Relaxed crystal structures

Bi(TeO3)F (P21/m), relaxed in r2SCAN:
{"group": "P2_1/m", "cell": {"a": 4.567, "b": 7.24, "c": 6.779, "beta": 87.87}, "sites": [["Bi", "2e", 0.1034, 0.25, 0.1387], ["Te", "2e", 0.7941, 0.25, 0.6446], ["O", "2e", 0.1139, 0.25, 0.4638], ["O", "4f", 0.0766, 0.5668, 0.1849], ["F", "2e", 0.6336, 0.25, 0.1997]]}

BiF3 (Fm-3m), relaxed in r2SCAN:
{"group": "Fm-3m", "cell": {"a": 5.709}, "sites": [["Bi", "4a", 0, 0, 0], ["F", "4b", 0.5, 0.5, 0.5], ["F", "8c", 0.25, 0.25, 0.25]]}

TeO2 (P3121), relaxed in r2SCAN:
{"group": "P3_121", "cell": {"a": 4.624, "c": 7.666}, "sites": [["Te", "3a", 0.3689, 0, "1/3"], ["O", "6c", 0.7917, 0.3237, 0.4175]]}

TeO2 (Fdd2), relaxed in r2SCAN:
{"group": "Fdd2", "cell": {"a": 8.209, "b": 10.389, "c": 4.495}, "sites": [["Te", "8a", 0, 0, 0], ["O", "16b", 0.1484, 0.0621, 0.286]]}

TeO2 (P-421m), relaxed in r2SCAN:
{"group": "P-42_1m", "cell": {"a": 4.847, "c": 4.508}, "sites": [["Te", "2c", 0, 0.5, 0.1429], ["O", "4e", 0.1966, 0.6966, 0.8509]]}

BiOF (P213), relaxed in r2SCAN:
{"group": "P2_13", "cell": {"a": 5.85}, "sites": [["Bi", "4a", 0.9603, 0.9603, 0.9603], ["O", "4a", 0.3208, 0.3208, 0.3208], ["F", "4a", 0.7293, 0.7293, 0.7293]]}

BiF3 (P63/mmc), relaxed in PBEsol:
{"group": "P6_3/mmc", "cell": {"a": 4.069, "c": 7.145}, "sites": [["Bi", "2c", "1/3", "2/3", 0.25], ["F", "2b", 0, 0, 0.25], ["F", "4f", "1/3", "2/3", 0.5787]]}

BiOF (R-3m), relaxed in r2SCAN:
{"group": "R-3m", "cell": {"a": 3.985, "c": 20.259}, "sites": [["Bi", "6c", 0, 0, 0.2386], ["O", "6c", 0, 0, 0.1287], ["F", "6c", 0, 0, 0.3798]]}

TeO2 (Pbcn), relaxed in r2SCAN:
{"group": "Pbcn", "cell": {"a": 4.793, "b": 9.118, "c": 4.888}, "sites": [["Te", "4c", 0, 0.1803, 0.25], ["O", "8d", 0.2079, 0.3234, 0.4368]]}
